Relaxed structures from a DFT study of W on Al's site in In3AlAs4 (P-43m)

They can include metastable forms and reference structures, such as a clean host or a free molecule. Learned potentials proposed many of the starting structures, and made any amorphous part.

A periodic cell (Al5As24In18W, charge +3), relaxed in r2SCAN+rVV10:
48
Lattice="-5.9727 -5.9727 5.9727 -5.9727 5.9727 5.9727 -5.9727 0 -11.9455" pbc="T T T"
In -8.989 0.058 -8.916
As -10.508 -1.445 -7.4
As -7.386 1.429 -7.396
In -8.91 -2.958 -6.003
Al -5.979 -0.007 -5.943
In -8.934 2.957 -5.924
As -10.561 -4.567 -4.579
As -10.518 1.42 -4.552
As -13.311 4.596 -4.588
As -7.396 -1.441 -4.517
As -4.558 1.447 -4.54
In -11.984 -2.943 -2.952
In -8.943 0.009 -2.984
In -3.042 -0.027 -3.015
In -5.998 2.987 -2.995
In -11.867 2.955 -2.942
As -10.482 -1.434 -1.438
As -4.552 -1.412 -1.405
As -13.375 1.422 -1.429
As -7.407 1.439 -1.431
As -10.513 4.573 -1.421
In -8.963 -3.009 -0.002
Al -11.911 -0.001 -0.015
Al -6.014 -0.005 0.011
In -8.958 2.981 0
As -13.37 -1.408 1.402
As -7.44 -1.438 1.437
As -10.508 1.435 1.427
As -4.553 1.419 1.427
As -7.409 4.578 1.423
In -5.936 -2.945 2.948
In -6.051 2.958 2.937
In -14.884 -0.029 3.015
In -8.976 0.005 2.984
In -11.923 2.98 2.988
As -10.529 -1.438 4.519
As -13.365 1.447 4.538
As -7.396 1.419 4.546
As -7.361 -4.569 4.583
Al -11.942 -0.003 5.946
In -8.989 2.95 5.919
W -5.975 -5.959 5.974
In -9.015 -2.958 6.003
Al -5.967 -0.004 5.966
As -7.405 -1.439 7.386
As -10.531 1.423 7.404
In -8.918 0.053 8.909
As -10.585 -1.367 10.557

A periodic cell (Al5As24In18W, charge +1, atomic moments summing to 1.7 μB), relaxed in r2SCAN+rVV10:
48
Lattice="-5.9727 -5.9727 5.9727 -5.9727 5.9727 5.9727 -5.9727 0 -11.9455" pbc="T T T"
In -8.975 0.029 -8.937
As -10.517 -1.427 -7.399
As -7.396 1.437 -7.402
In -8.937 -2.966 -5.994
Al -5.973 0.002 -5.965
In -8.948 2.974 -5.948
As -10.525 -4.544 -4.548
As -7.401 -1.428 -4.538
As -10.512 1.423 -4.541
As -4.543 1.437 -4.542
In -11.963 -2.957 -2.97
In -8.95 0 -2.982
In -3.009 -0.023 -3.004
In -11.908 2.976 -2.971
In -5.976 2.985 -2.986
As -10.505 -1.426 -1.428
As -4.554 -1.426 -1.427
As -13.375 1.433 -1.434
As -7.4 1.433 -1.431
As -10.513 4.553 -1.421
In -8.96 -2.995 -0.004
Al -11.939 0.003 -0.004
Al -5.982 0.003 0.002
W -0.006 0.006 0.004
In -8.96 2.979 -0.003
As -13.365 -1.426 1.425
As -7.415 -1.429 1.425
As -1.426 -1.425 1.426
As -10.517 1.433 1.428
As -4.546 1.434 1.432
As -7.407 4.551 1.419
In -5.956 -2.958 2.966
In -14.91 -0.024 3
In -8.967 0 2.979
In -11.942 2.985 2.981
In -6.009 2.979 2.968
As -7.395 -4.544 4.546
As -10.519 -1.426 4.535
As -13.375 1.437 4.537
As -7.406 1.423 4.538
In -8.973 2.971 5.944
In -8.983 -2.966 5.99
Al -11.948 0.001 5.963
Al -5.974 0.008 5.973
As -7.405 -1.425 7.398
As -10.525 1.435 7.402
In -8.944 0.029 8.936
As -10.529 -1.416 10.525

A periodic cell (Al5As24In18W, charge -1), relaxed in r2SCAN+rVV10:
48
Lattice="-5.9727 -5.9727 5.9727 -5.9727 5.9727 5.9727 -5.9727 0 -11.9455" pbc="T T T"
As -7.389 1.426 -7.424
In -8.98 -2.989 -5.972
Al -5.973 -0.012 -5.996
In -8.966 2.968 -6.007
As -10.555 -4.591 -4.588
As -7.407 -1.429 -4.559
As -10.522 1.417 -4.553
As -4.546 1.416 -4.56
In -11.926 -2.987 -3.012
In -5.989 -2.995 -2.996
In -8.967 -0.008 -2.997
In -2.991 0 -2.99
In -11.966 2.969 -2.995
In -5.971 2.976 -2.997
As -10.527 -1.423 -1.427
As -4.554 -1.45 -1.444
As -13.389 1.422 -1.425
As -7.402 1.416 -1.441
As -10.515 4.529 -1.442
In -8.97 -2.992 -0.013
Al -11.971 -0.011 0.004
Al -5.969 -0.013 -0.018
In -8.969 2.971 -0.012
As -13.383 -1.452 1.429
As -7.412 -1.43 1.408
As -1.434 -1.428 1.413
As -10.532 1.418 1.423
As -4.549 1.419 1.411
As -7.42 4.526 1.422
In -6.008 -2.988 2.993
In -14.942 0.003 2.969
In -8.966 -0.006 2.977
In -2.996 -0.008 2.985
In -5.967 2.972 2.98
As -10.528 -1.426 4.536
As -4.558 -1.425 4.538
As -13.389 1.418 4.539
As -7.416 1.421 4.538
As -7.385 -4.589 4.569
As -4.567 4.555 4.554
In -8.96 -2.992 5.951
Al -11.966 -0.014 5.975
Al -5.986 -0.005 5.966
In -8.977 2.964 5.992
W -5.99 5.948 5.968
As -7.41 -1.429 7.393
As -10.55 1.421 7.409
In -8.968 -0.008 8.948

A periodic cell (Al5As24In18W, charge -1, atomic moments summing to 1.5 μB), relaxed in r2SCAN+rVV10:
48
Lattice="-5.9727 -5.9727 5.9727 -5.9727 5.9727 5.9727 -5.9727 0 -11.9455" pbc="T T T"
As -10.54 -1.445 -7.37
As -7.385 1.423 -7.434
In -8.958 -2.997 -5.955
Al -5.963 0.016 -5.984
In -8.94 2.975 -6.006
As -10.534 -4.608 -4.592
As -7.402 -1.398 -4.554
As -10.515 1.442 -4.551
As -4.533 1.447 -4.544
In -11.906 -3.002 -3.018
In -5.985 -2.961 -2.993
In -14.877 -0.007 -3.025
In -8.962 0.019 -2.987
In -2.998 -0.001 -2.979
In -11.963 3.001 -2.999
As -16.437 -1.386 -1.448
As -10.522 -1.408 -1.428
As -4.557 -1.43 -1.418
As -13.371 1.437 -1.43
As -7.394 1.444 -1.436
As -10.511 4.549 -1.435
In -8.961 -2.958 -0.004
Al -11.948 0.015 0.002
Al -5.975 0.015 0.001
In -8.959 2.992 -0.002
As -13.364 -1.436 1.417
As -7.399 -1.414 1.428
As -10.524 1.445 1.434
As -4.551 1.44 1.428
As -7.409 4.549 1.434
As -1.489 -1.396 1.455
In -11.931 -2.963 2.99
In -6.006 -3.002 3.015
In -14.921 -0.005 2.975
In -8.956 0.019 2.984
In -3.042 -0.004 3.019
In -5.954 3.005 3
As -13.388 1.448 4.537
As -7.405 1.443 4.55
As -7.381 -4.608 4.588
As -10.519 -1.394 4.551
In -8.963 -2.997 5.944
Al -11.961 0.018 5.982
Al -5.976 0.001 5.974
In -8.983 2.974 6
W -5.977 5.888 5.976
As -7.38 -1.45 7.369
As -10.534 1.421 7.431

A periodic cell (Al5As24In18W, charge -3), relaxed in r2SCAN+rVV10:
48
Lattice="-5.9727 -5.9727 5.9727 -5.9727 5.9727 5.9727 -5.9727 0 -11.9455" pbc="T T T"
As -7.369 1.412 -7.457
As -10.551 -1.456 -7.345
Al -5.95 0.028 -5.989
In -8.908 2.967 -6.029
W -11.931 5.745 -5.981
In -9.003 -3.026 -5.885
As -10.602 -4.725 -4.656
As -7.406 -1.366 -4.558
As -10.529 1.474 -4.554
As -4.517 1.462 -4.555
In -11.851 -3.033 -3.062
In -6.004 -2.926 -2.981
In -14.856 -0.008 -3.037
In -8.977 0.048 -2.995
In -2.986 0.04 -2.951
In -11.993 3.016 -2.972
As -16.392 -1.419 -1.485
As -10.539 -1.374 -1.428
As -4.568 -1.419 -1.406
As -13.383 1.449 -1.403
As -7.383 1.451 -1.449
As -10.496 4.55 -1.425
In -8.963 -2.897 -0.003
Al -11.949 0.035 0.01
Al -5.978 0.026 0.005
In -8.957 2.984 -0.001
As -13.351 -1.429 1.413
As -7.391 -1.386 1.444
As -4.538 1.451 1.399
As -7.43 4.556 1.427
As -1.51 -1.406 1.475
As -10.538 1.464 1.454
In -14.939 0.023 2.947
In -11.914 -2.939 2.985
In -8.956 0.048 2.997
In -3.069 -0.015 3.019
In -5.936 3.012 2.972
In -6.046 -3.029 3.059
As -13.416 1.467 4.541
As -7.29 -4.729 4.641
As -10.526 -1.364 4.561
As -7.399 1.468 4.557
In -8.905 -3.029 5.864
Al -11.985 0.034 5.978
Al -5.979 -0.005 5.979
In -9.002 2.978 6.027
As -7.369 -1.469 7.353
As -10.554 1.419 7.44

A periodic cell (Al5As24In18W, charge -3, atomic moments summing to 1.2 μB), relaxed in r2SCAN+rVV10:
48
Lattice="-5.9727 -5.9727 5.9727 -5.9727 5.9727 5.9727 -5.9727 0 -11.9455" pbc="T T T"
As -7.397 1.413 -7.451
Al -5.975 0.011 -6.019
In -8.93 3 -6.035
In -8.989 -3.028 -5.934
As -10.557 -4.663 -4.606
As -13.334 -1.466 -4.572
As -7.41 -1.394 -4.566
As -10.522 1.469 -4.562
As -4.564 1.454 -4.592
In -11.862 -3.022 -3.022
In -6.004 -2.952 -2.976
In -14.887 -0.059 -2.999
In -8.973 0.041 -3.008
In -2.992 0.046 -3.013
In -11.992 3.002 -2.98
As -16.481 -1.387 -1.42
As -10.525 -1.377 -1.422
As -4.544 -1.418 -1.445
As -13.374 1.409 -1.41
As -7.386 1.442 -1.443
As -10.499 4.541 -1.436
In -8.966 -2.927 0.004
Al -11.964 0.004 0.029
Al -5.962 0.006 -0.019
In -8.967 2.977 -0.003
As -13.375 -1.43 1.449
As -7.399 -1.381 1.431
As -1.444 -1.402 1.428
As -4.54 1.412 1.407
As -7.415 4.528 1.428
As -10.543 1.447 1.451
In -11.918 -2.956 2.986
In -6.034 -3.015 3.012
In -3.025 -0.052 2.994
In -8.95 0.047 3.006
In -14.918 0.061 2.995
In -5.918 3.002 2.984
As -7.37 -4.647 4.577
As -4.579 -1.453 4.571
As -10.519 -1.379 4.564
As -13.365 1.463 4.601
As -7.396 1.467 4.563
In -8.933 -3.017 5.917
Al -11.952 0.019 6.02
Al -5.975 -0.003 5.976
In -8.988 3.001 6.024
W -5.987 5.91 5.963
As -10.513 1.414 7.445

A periodic cell (Al5As24In18W, charge -2, atomic moments summing to 0.6 μB), relaxed in r2SCAN+rVV10:
48
Lattice="-5.9727 -5.9727 5.9727 -5.9727 5.9727 5.9727 -5.9727 0 -11.9455" pbc="T T T"
As -7.382 1.413 -7.446
Al -5.966 -0.001 -5.999
In -8.942 2.961 -6.026
In -8.997 -3.014 -5.938
As -10.585 -4.656 -4.629
As -7.411 -1.406 -4.564
As -10.528 1.438 -4.558
As -4.537 1.429 -4.563
In -11.894 -3.014 -3.042
In -6.001 -2.969 -2.993
In -8.973 0.014 -3.001
In -2.987 0.024 -2.971
In -11.981 2.984 -2.988
As -16.458 -1.418 -1.451
As -10.534 -1.407 -1.433
As -4.562 -1.439 -1.435
As -13.389 1.426 -1.418
As -7.396 1.431 -1.448
As -10.508 4.535 -1.442
In -8.97 -2.957 -0.013
Al -11.964 0.003 0.003
Al -5.975 0 -0.014
In -8.969 2.974 -0.01
As -13.373 -1.448 1.419
As -7.404 -1.417 1.418
As -1.493 -1.435 1.448
As -10.538 1.432 1.434
As -4.551 1.429 1.403
As -7.433 4.534 1.423
In -14.945 0.015 2.95
In -11.931 -2.974 2.974
In -6.029 -3.014 3.023
In -8.962 0.011 2.981
In -3.038 -0.017 2.998
In -5.954 2.99 2.976
As -10.53 -1.402 4.544
As -13.403 1.432 4.538
As -7.412 1.438 4.542
As -7.343 -4.653 4.61
As -4.575 -1.442 4.564
In -8.941 -3.015 5.909
Al -11.978 0.001 5.979
Al -5.987 -0.01 5.967
In -9.003 2.958 6.003
W -5.989 5.837 5.973
As -7.39 -1.453 7.365
As -10.556 1.407 7.428
In -8.927 -0.026 8.928

A periodic cell (Al5As24In18W, charge -2, atomic moments summing to 2.1 μB), relaxed in r2SCAN+rVV10:
48
Lattice="-5.9727 -5.9727 5.9727 -5.9727 5.9727 5.9727 -5.9727 0 -11.9455" pbc="T T T"
As -7.43 1.407 -7.447
Al -5.996 0.005 -6.023
In -8.968 2.998 -6.029
In -8.982 -3.046 -5.95
As -7.418 -1.414 -4.575
As -10.535 1.443 -4.568
As -4.583 1.451 -4.602
As -10.496 -4.662 -4.541
In -3.041 -0.004 -3.056
In -11.89 -3.048 -3.011
In -6.001 -2.968 -2.996
In -14.885 -0.07 -3.024
In -8.977 0.019 -3.014
In -11.999 2.995 -3.004
As -7.4 1.429 -1.451
As -10.532 -1.402 -1.438
As -4.555 -1.436 -1.444
As -13.383 1.4 -1.435
As -10.523 4.525 -1.438
In -8.972 -2.946 -0.008
Al -11.964 -0.002 0.007
Al -5.977 -0.001 -0.02
W -0.022 -0.011 -0.012
In -8.969 2.972 -0.01
As -13.383 -1.441 1.429
As -7.406 -1.405 1.424
As -1.454 -1.377 1.429
As -10.539 1.432 1.434
As -4.554 1.404 1.417
As -7.41 4.522 1.42
In -11.935 -2.97 2.982
In -6.034 -3.041 2.99
In -3.051 -0.066 3.006
In -14.89 0.001 3.032
In -8.961 0.021 2.993
In -5.933 2.997 2.994
As -7.446 -4.647 4.51
As -4.593 -1.489 4.569
As -10.522 -1.406 4.556
As -7.405 1.441 4.552
As -13.357 1.456 4.588
In -8.96 -3.039 5.926
Al -11.944 0.01 6.006
Al -5.986 -0.026 5.967
In -8.971 2.998 6.007
As -7.37 -1.497 7.365
As -10.503 1.408 7.429
As -10.517 -1.364 10.512

A periodic cell (Al5As24In18W, atomic moments summing to 0.9 μB), relaxed in r2SCAN+rVV10:
48
Lattice="-5.9727 -5.9727 5.9727 -5.9727 5.9727 5.9727 -5.9727 0 -11.9455" pbc="T T T"
In -8.971 0.019 -8.945
As -7.387 1.438 -7.412
In -8.952 -2.975 -5.978
Al -5.97 0.005 -5.976
In -8.957 2.975 -5.978
As -10.524 -4.566 -4.556
As -7.402 -1.417 -4.547
As -10.511 1.422 -4.543
As -4.54 1.437 -4.544
In -11.932 -2.969 -2.987
In -5.977 -2.98 -2.995
In -8.953 0.004 -2.981
In -3.002 -0.019 -3
In -11.94 2.98 -2.988
As -16.501 -1.404 -1.412
As -10.512 -1.416 -1.421
As -4.549 -1.435 -1.428
As -13.377 1.433 -1.426
As -7.396 1.436 -1.431
As -10.517 4.545 -1.428
In -8.96 -2.985 -0.004
Al -11.95 0.004 0.004
Al -5.971 0.005 -0.004
W -0.006 0.005 0.004
In -8.959 2.986 -0.002
As -13.37 -1.437 1.426
As -7.407 -1.42 1.418
As -1.426 -1.414 1.419
As -10.521 1.436 1.428
As -4.544 1.435 1.426
As -7.402 4.544 1.426
In -11.94 -2.98 2.99
In -5.986 -2.969 2.984
In -14.917 -0.02 2.995
In -8.964 0.004 2.977
In -5.976 2.984 2.989
As -10.517 -1.414 4.542
As -4.546 -1.424 4.545
As -13.379 1.437 4.538
As -7.408 1.423 4.541
As -7.396 -4.565 4.554
In -8.968 -2.975 5.971
Al -11.952 0.005 5.973
Al -5.976 0.005 5.974
In -8.966 2.972 5.973
As -7.404 -1.425 7.401
As -10.534 1.435 7.411
In -8.95 0.02 8.943

A periodic cell (Al5As24In18W, atomic moments summing to 2.4 μB), relaxed in r2SCAN+rVV10:
48
Lattice="-5.9727 -5.9727 5.9727 -5.9727 5.9727 5.9727 -5.9727 0 -11.9455" pbc="T T T"
As -10.548 -1.452 -7.363
As -7.394 1.42 -7.424
In -8.94 -2.991 -5.973
Al -5.964 0.01 -5.976
In -8.923 2.978 -5.981
As -10.529 -4.582 -4.587
As -10.513 1.451 -4.553
As -7.401 -1.413 -4.549
As -4.539 1.447 -4.543
In -11.936 -3.002 -3.007
In -5.977 -2.971 -2.992
In -14.858 0.004 -3.044
In -8.962 0.014 -2.994
In -3.007 0.002 -2.98
In -11.936 3.009 -2.991
As -16.407 -1.405 -1.479
As -10.515 -1.424 -1.443
As -4.562 -1.421 -1.419
As -13.362 1.44 -1.444
As -7.403 1.439 -1.435
As -10.504 4.559 -1.433
In -8.961 -2.967 -0.003
Al -11.934 0.012 -0.01
Al -5.989 0.01 0.011
In -8.959 2.991 -0.002
As -13.357 -1.423 1.418
As -7.405 -1.429 1.444
As -10.515 1.44 1.433
As -4.559 1.439 1.44
As -7.417 4.56 1.432
As -1.512 -1.402 1.478
In -11.94 -2.972 2.989
In -5.981 -3.004 3.005
In -14.914 -0.002 2.977
In -8.958 0.013 2.991
In -3.063 0.003 3.041
In -5.983 3.008 2.986
As -10.523 -1.408 4.548
As -13.383 1.448 4.538
As -7.406 1.451 4.549
As -7.393 -4.581 4.588
In -8.982 -2.988 5.967
Al -11.959 0.014 5.975
Al -5.975 0.011 5.973
In -8.992 2.981 5.977
W -5.973 5.87 5.97
As -7.374 -1.451 7.363
As -10.524 1.421 7.422

A periodic cell (Al5As24In18W, charge +2, atomic moments summing to 0.9 μB), relaxed in r2SCAN+rVV10:
48
Lattice="-5.9727 -5.9727 5.9727 -5.9727 5.9727 5.9727 -5.9727 0 -11.9455" pbc="T T T"
In -8.976 0.04 -8.938
As -10.503 -1.446 -7.407
As -7.38 1.429 -7.413
In -8.912 -2.974 -6.009
Al -5.972 -0.005 -5.962
In -8.934 2.962 -5.95
As -10.558 -4.557 -4.581
As -10.505 1.415 -4.555
As -13.313 4.56 -4.582
As -7.398 -1.435 -4.537
As -4.551 1.445 -4.543
In -11.963 -2.949 -2.969
In -8.938 0.007 -2.983
In -3.027 -0.027 -3.014
In -11.885 2.962 -2.969
In -5.987 2.993 -2.995
As -10.489 -1.428 -1.437
As -4.549 -1.423 -1.415
As -13.369 1.415 -1.444
As -7.399 1.442 -1.433
As -10.511 4.562 -1.431
In -8.959 -3.002 -0.005
Al -11.92 0 -0.015
Al -5.996 0.001 0
In -8.957 2.989 -0.004
As -13.367 -1.418 1.402
As -7.426 -1.427 1.423
As -10.514 1.44 1.42
As -4.55 1.423 1.425
As -7.405 4.566 1.421
In -5.952 -2.95 2.949
In -14.896 -0.029 3
In -8.977 0.007 2.972
In -11.933 2.987 2.981
In -6.027 2.968 2.954
As -10.517 -1.433 4.523
As -13.369 1.441 4.531
As -7.402 1.415 4.538
As -7.351 -4.562 4.565
As -4.605 4.567 4.576
Al -11.943 -0.004 5.949
In -8.975 2.959 5.934
W -5.973 -5.965 5.971
In -8.997 -2.976 5.986
Al -5.965 -0.002 5.962
As -7.406 -1.439 7.385
As -10.533 1.426 7.401
In -8.938 0.033 8.917

A periodic cell (Al11As48In36W, charge +3), relaxed in r2SCAN+rVV10:
96
Lattice="5.9727 11.9455 5.9727 5.9727 5.9727 -11.9455 -5.9727 11.9455 -5.9727" pbc="T T T"
In 0.049 14.896 -14.881
As 1.422 16.509 -13.359
W 5.97 5.98 -11.947
In 2.937 9.022 -11.896
Al 0.003 11.963 -11.937
In 2.999 14.94 -11.931
Al 0.003 17.931 -11.919
In 2.982 20.905 -11.927
As 4.553 10.54 -10.523
As 1.426 13.389 -10.515
As 7.4 13.394 -10.516
As -1.429 16.505 -10.506
As 4.54 16.512 -10.51
As 1.426 19.357 -10.507
As 7.389 19.381 -10.527
As 4.54 22.468 -10.517
In -2.936 12.007 -9.006
In 5.96 14.938 -8.971
In 0.012 14.96 -8.956
In 2.973 17.926 -8.954
In 5.947 20.906 -8.958
In 2.981 23.883 -8.965
In 2.94 6.034 -8.907
In 0.01 8.984 -8.948
In 5.929 9.02 -8.909
In 2.984 11.975 -8.948
As 4.555 7.407 -7.388
As 1.438 10.532 -7.4
As 7.426 10.529 -7.395
As -1.418 13.379 -7.39
As 4.55 13.392 -7.4
As 1.425 16.505 -7.387
As 7.387 16.511 -7.395
As 10.559 19.307 -7.357
As 4.532 19.353 -7.403
As 1.421 22.469 -7.409
As 7.388 22.474 -7.423
As 4.522 25.321 -7.4
In 2.996 3.011 -5.961
Al 0.007 5.99 -5.97
In 2.989 8.987 -5.96
Al 0.024 11.959 -5.969
Al 5.971 11.956 -5.984
In 2.982 14.94 -5.977
In 8.911 14.899 -6.023
In -2.937 14.993 -6.015
Al -0.012 17.929 -5.974
Al 5.943 17.926 -5.976
In 2.972 20.91 -5.994
In -2.939 8.924 -5.924
As -1.416 10.538 -4.551
As -4.592 13.337 -4.592
As 4.536 16.497 -4.551
As 10.56 16.545 -4.583
As 7.388 19.346 -4.555
As 4.541 22.449 -4.555
As 1.429 7.416 -4.547
As 4.558 10.533 -4.547
As 1.436 13.384 -4.546
As 7.4 13.38 -4.532
As -1.424 16.503 -4.518
As 1.438 19.354 -4.544
In 0.048 3.048 -3.034
In -2.974 5.992 -2.975
In 2.995 6.002 -2.987
In 0.012 8.968 -2.975
In 5.968 8.967 -2.99
In 2.99 11.953 -2.999
In 0.017 14.932 -2.99
In 5.951 14.937 -3
In 2.98 17.91 -2.992
In -0.052 20.873 -3.035
In -2.937 11.911 -2.935
As 4.543 19.348 -1.45
As 1.421 4.567 -1.419
As -1.426 7.419 -1.425
As 4.544 7.419 -1.422
As 1.433 10.538 -1.434
As -1.423 13.405 -1.421
As 4.541 13.38 -1.44
As 1.428 16.494 -1.432
As 7.389 16.476 -1.431
As -1.419 19.349 -1.418
As 1.388 22.518 -1.384
Al 0.002 6.004 0.003
In 2.971 8.965 -0.014
Al -0.004 11.942 -0.003
Al 5.968 11.953 -0.03
In 2.986 14.933 -0.024
Al -0.002 17.898 -0.001
As 4.548 10.538 1.414
As 7.388 13.374 1.416
As 4.522 16.501 1.416
As 1.418 19.342 1.42
In 2.927 11.908 2.927
In 2.976 5.994 2.977

A periodic cell (Al11As48In36W, charge +1, atomic moments summing to 1.7 μB), relaxed in r2SCAN+rVV10:
96
Lattice="5.9727 11.9455 5.9727 5.9727 5.9727 -11.9455 -5.9727 11.9455 -5.9727" pbc="T T T"
As 1.417 19.335 -16.498
In 2.991 11.95 -14.925
In 0.02 14.914 -14.912
In 3.007 17.899 -14.91
As 4.545 13.377 -13.371
As 1.426 16.492 -13.366
As 4.548 19.356 -13.368
As 4.544 25.313 -13.371
In 2.968 8.979 -11.921
Al 0.002 11.949 -11.939
In -2.981 14.939 -11.942
In 2.991 14.931 -11.94
Al 0.001 17.92 -11.937
Al 5.972 17.91 -11.944
In 2.984 20.902 -11.938
As 4.545 10.526 -10.517
As 1.427 13.378 -10.515
As 7.399 13.379 -10.517
As -1.428 16.494 -10.514
As 4.542 16.494 -10.513
As 1.426 19.348 -10.513
As 7.396 19.355 -10.519
As 4.543 22.461 -10.516
As 7.397 25.311 -10.518
In 0.002 8.966 -8.952
In 8.952 11.949 -8.964
In -2.969 11.969 -8.976
In 2.983 11.954 -8.954
In 0.004 14.941 -8.958
In 5.966 14.93 -8.963
In 2.981 17.92 -8.957
In 5.963 20.902 -8.957
In 2.983 23.885 -8.961
In 2.967 5.996 -8.939
In 5.95 8.978 -8.939
As 4.544 7.401 -7.393
As 1.43 10.52 -7.399
As 7.408 10.518 -7.398
As -1.422 13.374 -7.399
As 4.544 13.378 -7.4
As 1.427 16.494 -7.396
As 7.393 16.492 -7.399
As 4.539 19.346 -7.4
As 10.525 19.335 -7.39
As 1.424 22.462 -7.403
As 7.396 22.464 -7.407
As 4.537 25.315 -7.401
Al 0.004 5.976 -5.968
In 2.985 8.968 -5.967
Al 0.007 11.947 -5.97
Al 5.969 11.945 -5.977
In -2.968 14.95 -5.992
In 2.984 14.932 -5.973
In 8.939 14.914 -5.994
Al -0.006 17.918 -5.974
Al 5.963 17.917 -5.973
In 2.98 20.904 -5.98
In -2.968 8.941 -5.949
As 10.527 16.502 -4.555
As 1.428 7.405 -4.543
As -1.422 10.52 -4.545
As 4.547 10.521 -4.544
As 1.43 13.375 -4.544
As 7.397 13.371 -4.539
As -1.428 16.491 -4.535
As 4.541 16.49 -4.547
As 1.431 19.344 -4.545
As 7.392 19.345 -4.545
As 4.542 22.455 -4.547
In 0.022 3.006 -3.002
In 2.99 5.981 -2.988
In 0.003 8.959 -2.98
In 5.97 8.96 -2.987
In 2.986 11.947 -2.99
In 0.005 14.93 -2.987
In 5.963 14.932 -2.991
In 2.983 17.912 -2.988
In -0.024 20.887 -3.005
As 1.428 4.552 -1.425
As 4.544 7.405 -1.427
As 1.43 10.521 -1.429
As 4.543 13.373 -1.432
As 1.428 16.488 -1.427
As 7.395 16.482 -1.428
As 4.543 19.343 -1.434
As 1.417 22.473 -1.417
W -0.001 0.003 0
Al 0.001 5.979 0.002
In 2.981 8.957 -0.005
Al 5.971 11.945 -0.008
In 2.987 14.928 -0.007
Al -0.001 17.907 0
As 4.544 10.52 1.421
As 7.398 13.373 1.422
As 4.537 16.491 1.426
In 2.965 11.924 2.966

A periodic cell (Al11As48In36W, atomic moments summing to 0.9 μB), relaxed in r2SCAN+rVV10:
96
Lattice="5.9727 11.9455 5.9727 5.9727 5.9727 -11.9455 -5.9727 11.9455 -5.9727" pbc="T T T"
In 0.001 14.924 -14.921
In 2.99 17.922 -14.926
In 2.989 23.894 -14.927
As 1.431 16.486 -13.368
As 4.548 19.345 -13.367
In 2.978 8.962 -11.939
Al 0.006 11.941 -11.947
In 2.985 14.924 -11.944
Al -0.001 17.914 -11.947
In 2.989 20.901 -11.941
As 4.548 10.512 -10.52
As 1.426 13.37 -10.513
As 7.401 13.371 -10.515
As -1.429 16.488 -10.518
As 4.543 16.485 -10.517
As 1.426 19.343 -10.518
As 7.395 19.345 -10.521
As 4.544 22.463 -10.513
As 7.394 25.32 -10.519
In 0 8.961 -8.962
In 5.969 8.96 -8.952
In 2.986 11.937 -8.962
In 0.001 14.933 -8.958
In 5.97 14.926 -8.957
In 2.987 17.918 -8.961
In 5.971 20.9 -8.961
In 2.984 23.887 -8.954
As 4.54 7.399 -7.396
As 1.427 10.514 -7.4
As 7.403 10.514 -7.397
As -1.425 13.371 -7.403
As 4.539 13.367 -7.401
As 1.429 16.491 -7.4
As 7.395 16.488 -7.404
As 4.545 19.343 -7.401
As 10.532 19.329 -7.379
As 1.424 22.458 -7.398
As 7.402 22.46 -7.409
As 4.541 25.315 -7.393
In 2.982 2.988 -5.97
Al -0.004 5.97 -5.964
In -2.977 8.949 -5.964
In 2.986 8.959 -5.97
Al -0.001 11.941 -5.972
Al 5.971 11.943 -5.973
In -2.98 14.933 -5.978
In 2.985 14.928 -5.973
In 8.947 14.923 -5.978
Al -0.003 17.914 -5.973
Al 5.974 17.916 -5.972
In 2.989 20.903 -5.975
As -4.563 13.356 -4.563
As 10.536 16.498 -4.567
As 4.548 22.462 -4.55
As 1.43 7.397 -4.543
As -1.424 10.515 -4.541
As 4.544 10.518 -4.543
As 1.425 13.371 -4.544
As 7.395 13.371 -4.537
As -1.428 16.487 -4.54
As 4.546 16.486 -4.546
As 1.431 19.343 -4.549
As 7.398 19.343 -4.541
In 0 2.988 -2.99
In 2.983 5.964 -2.985
In 0 8.953 -2.986
In 5.971 8.955 -2.987
In 2.984 11.945 -2.985
In 0.001 14.928 -2.983
In 5.969 14.932 -2.98
In 2.988 17.914 -2.988
In 8.955 17.91 -2.982
In -0.005 20.898 -2.996
In 2.988 23.883 -2.988
As 1.424 4.539 -1.424
As -1.429 7.397 -1.428
As 4.542 7.395 -1.431
As 1.427 10.512 -1.428
As 4.543 13.369 -1.425
As 1.429 16.489 -1.428
As 7.393 16.491 -1.421
As -1.424 19.348 -1.423
As 4.549 19.344 -1.431
As 1.408 22.469 -1.404
W -0.002 0.003 -0.001
Al 0 5.97 0.001
In 2.986 8.953 -0.001
Al -0.001 11.939 0.001
Al 5.972 11.943 0.004
In 2.984 14.927 -0.001
Al 0 17.914 0.001
As 4.539 10.515 1.424
As 7.401 13.372 1.429
As 4.536 16.486 1.43
In 2.981 11.951 2.982
In 2.983 17.922 2.983
